Relaxed structures: I4/mmm NbPd3(001) on Fm-3m Co2MnSi(110)

3 cells of NbPd3(001) on 2 of Co2MnSi(110), with [100] along [1-10]; the film is strained by +1.1% and −4.6% in the plane and +2.1% along its normal. The learned potential PET-MAD placed the film on the substrate, for up to three pairs of terminations. DFT then relaxed up to 6 Å on each side of the interface, with the rest of the substrate held and the rest of the film rigid, and the same atoms of each slab alone.

The interface (24 Co, 12 Mn, 9 Nb, 27 Pd and 12 Si atoms), relaxed in r2SCAN+rVV10:
84
Lattice="3.9407 0 0 0 11.146 0 0 0 35.84" pbc="T T F"
Si 1.97 0 6.861
Co 0 1.393 6.861
Mn 1.97 2.787 6.861
Co 0 4.18 6.861
Si 1.97 5.573 6.861
Co 0 6.966 6.861
Mn 1.97 8.36 6.861
Co 0 9.753 6.861
Mn 0 0 8.832
Co 1.97 1.393 8.832
Si 0 2.787 8.832
Co 1.97 4.18 8.832
Mn 0 5.573 8.832
Co 1.97 6.966 8.832
Si 0 8.36 8.832
Co 1.97 9.753 8.832
Si 1.97 0 10.802
Co 0 1.393 10.802
Mn 1.97 2.787 10.802
Co 0 4.18 10.802
Si 1.97 5.573 10.802
Co 0 6.966 10.802
Mn 1.97 8.36 10.802
Co 0 9.753 10.802
Co 1.966 6.926 12.742
Si 3.937 8.36 12.722
Co 1.966 9.793 12.742
Mn 3.938 0.052 12.761
Co 1.966 1.425 12.823
Si 3.938 2.787 12.833
Co 1.966 4.148 12.823
Mn 3.938 5.521 12.761
Mn 1.969 8.359 14.617
Co 3.939 6.922 14.66
Co 3.939 9.796 14.659
Si 1.966 0.018 14.78
Co 3.934 1.377 14.847
Co 3.934 4.196 14.847
Si 1.966 5.555 14.781
Mn 1.962 2.787 14.901
Si 3.939 8.36 16.362
Co 1.968 7.122 16.728
Co 1.968 9.597 16.727
Si 3.93 2.786 16.806
Mn 3.935 5.732 16.772
Mn 3.935 10.986 16.771
Co 1.96 1.338 16.965
Co 1.96 4.235 16.965
Pd 3.869 8.355 18.638
Pd 3.904 1.085 18.906
Pd 3.904 4.485 18.906
Nb 1.937 6.355 19.041
Nb 1.937 10.361 19.04
Nb 1.936 2.785 19.118
Pd 1.924 8.358 20.878
Pd 3.899 6.502 20.958
Pd 3.899 10.213 20.957
Pd 1.93 0.93 21.089
Pd 3.901 2.785 21.111
Pd 1.93 4.64 21.089
Pd 1.927 6.546 23.045
Nb 3.897 8.358 23.025
Pd 1.928 10.17 23.045
Nb 3.899 0.903 23.095
Pd 1.929 2.784 23.104
Nb 3.899 4.666 23.095
Pd 1.927 0.927 25.106
Pd 3.897 2.785 25.087
Pd 1.927 4.642 25.106
Pd 3.897 6.5 25.087
Pd 1.927 8.357 25.106
Pd 3.897 10.215 25.087
Pd 3.894 0.929 27.137
Nb 1.927 2.786 27.148
Pd 3.894 4.644 27.137
Nb 1.927 6.501 27.148
Pd 3.894 8.36 27.137
Nb 1.927 10.217 27.148
Pd 1.928 0.929 29.045
Pd 1.928 4.644 29.045
Pd 1.928 8.359 29.045
Pd 3.898 2.787 29.055
Pd 3.898 6.502 29.055
Pd 3.898 10.217 29.055

The strained slab of I4/mmm NbPd3(001) alone (9 Nb and 27 Pd atoms), relaxed in r2SCAN+rVV10:
36
Lattice="3.9407 0 0 0 11.146 0 0 0 24" pbc="T T F"
Pd 2.956 0.925 6.951
Nb 0.987 2.781 7.002
Pd 2.956 4.64 6.951
Nb 0.987 6.496 7.002
Pd 2.956 8.355 6.951
Nb 0.987 10.211 7.002
Pd 0.987 0.924 8.977
Pd 2.957 2.782 9.005
Pd 0.987 4.639 8.977
Pd 2.957 6.497 9.006
Pd 0.986 8.355 8.977
Pd 2.957 10.212 9.006
Pd 0.987 2.781 11.047
Pd 0.987 6.497 11.047
Pd 0.986 10.212 11.047
Nb 2.957 0.924 11.057
Nb 2.957 4.639 11.057
Nb 2.957 8.354 11.057
Pd 0.988 0.923 13.08
Pd 2.957 2.781 13.061
Pd 0.988 4.639 13.08
Pd 2.957 6.496 13.061
Pd 0.988 8.354 13.08
Pd 2.957 10.212 13.061
Pd 2.955 0.925 15.112
Nb 0.988 2.782 15.122
Pd 2.955 4.641 15.112
Nb 0.988 6.498 15.122
Pd 2.955 8.356 15.112
Nb 0.988 10.213 15.122
Pd 0.988 0.925 17.019
Pd 2.959 2.783 17.03
Pd 0.988 4.64 17.019
Pd 2.959 6.498 17.03
Pd 0.988 8.356 17.019
Pd 2.959 10.214 17.03

The interface (24 Co, 12 Mn, 9 Nb, 27 Pd and 12 Si atoms), relaxed in r2SCAN+rVV10:
84
Lattice="3.9407 0 0 0 11.146 0 0 0 35.84" pbc="T T F"
Si 1.97 0 6.817
Co 0 1.393 6.817
Mn 1.97 2.787 6.817
Co 0 4.18 6.817
Si 1.97 5.573 6.817
Co 0 6.966 6.817
Mn 1.97 8.36 6.817
Co 0 9.753 6.817
Mn 0 0 8.787
Co 1.97 1.393 8.787
Si 0 2.787 8.787
Co 1.97 4.18 8.787
Mn 0 5.573 8.787
Co 1.97 6.966 8.787
Si 0 8.36 8.787
Co 1.97 9.753 8.787
Si 1.97 0 10.757
Co 0 1.393 10.757
Mn 1.97 2.787 10.757
Co 0 4.18 10.757
Si 1.97 5.573 10.757
Co 0 6.966 10.757
Mn 1.97 8.36 10.757
Co 0 9.753 10.757
Mn 0.009 0 12.707
Co 1.979 1.395 12.728
Si 0.002 2.794 12.727
Co 1.969 4.188 12.736
Mn 3.938 5.573 12.728
Co 1.969 6.958 12.736
Si 0.002 8.352 12.727
Co 1.979 9.752 12.728
Si 2.002 0 14.686
Co 0.025 1.377 14.671
Mn 1.97 2.794 14.695
Co 3.925 4.2 14.709
Co 3.925 6.946 14.709
Mn 1.97 8.352 14.696
Co 0.025 9.769 14.671
Si 1.937 5.573 14.76
Co 2.077 1.4 16.636
Si 3.923 2.762 16.562
Si 3.923 8.384 16.562
Co 2.077 9.746 16.636
Mn 0.144 0 16.69
Co 1.843 4.074 16.749
Mn 3.774 5.573 16.743
Co 1.843 7.072 16.75
Pd 1.006 1.871 18.816
Pd 1.006 9.271 18.815
Pd 3.114 3.74 18.882
Pd 1.209 5.572 18.892
Pd 3.114 7.403 18.883
Pd 2.937 11.144 18.922
Pd 1.107 3.695 20.84
Pd 1.107 7.448 20.84
Pd 1.026 11.144 20.821
Nb 3.034 1.851 20.887
Nb 3.105 5.571 20.887
Nb 3.034 9.291 20.887
Pd 1.082 1.852 22.919
Pd 3.062 3.711 22.906
Pd 1.098 5.571 22.915
Pd 3.062 7.431 22.906
Pd 1.082 9.29 22.919
Pd 3.045 11.144 22.902
Nb 1.086 3.713 24.924
Nb 1.086 7.429 24.924
Nb 1.086 11.144 24.924
Pd 3.059 1.856 24.967
Pd 3.059 5.572 24.967
Pd 3.059 9.287 24.967
Pd 1.091 1.855 26.986
Pd 3.061 3.713 27.019
Pd 1.091 5.571 26.986
Pd 3.061 7.428 27.019
Pd 1.091 9.286 26.986
Pd 3.061 11.144 27.019
Pd 1.086 0.002 29.022
Nb 3.059 1.856 28.983
Pd 1.086 3.717 29.022
Nb 3.059 5.571 28.983
Pd 1.086 7.432 29.022
Nb 3.059 9.287 28.983

The strained slab of I4/mmm NbPd3(001) alone (9 Nb and 27 Pd atoms), relaxed in r2SCAN+rVV10:
36
Lattice="3.9407 0 0 0 11.146 0 0 0 24" pbc="T T F"
Pd 0.853 1.849 6.943
Pd 0.853 5.564 6.943
Pd 0.853 9.279 6.943
Pd 2.824 3.706 6.985
Pd 2.824 7.422 6.985
Pd 2.824 11.137 6.985
Nb 2.823 1.849 8.876
Pd 0.853 3.707 8.861
Nb 2.823 5.564 8.876
Pd 0.853 7.422 8.861
Nb 2.823 9.279 8.876
Pd 0.853 11.137 8.861
Pd 2.823 3.706 10.922
Pd 2.823 7.421 10.922
Pd 2.823 11.137 10.922
Pd 0.853 1.848 10.952
Pd 0.853 5.564 10.952
Pd 0.853 9.279 10.952
Nb 0.851 3.705 12.932
Nb 0.851 7.421 12.932
Nb 0.851 11.136 12.932
Pd 2.824 1.849 12.976
Pd 2.824 5.564 12.976
Pd 2.824 9.279 12.976
Pd 0.856 1.848 14.994
Pd 2.826 3.705 15.027
Pd 0.856 5.563 14.994
Pd 2.826 7.42 15.027
Pd 0.856 9.278 14.994
Pd 2.826 11.136 15.027
Nb 2.824 1.848 16.991
Pd 0.851 3.709 17.03
Nb 2.824 5.563 16.991
Pd 0.851 7.425 17.03
Nb 2.824 9.279 16.991
Pd 0.851 11.14 17.03
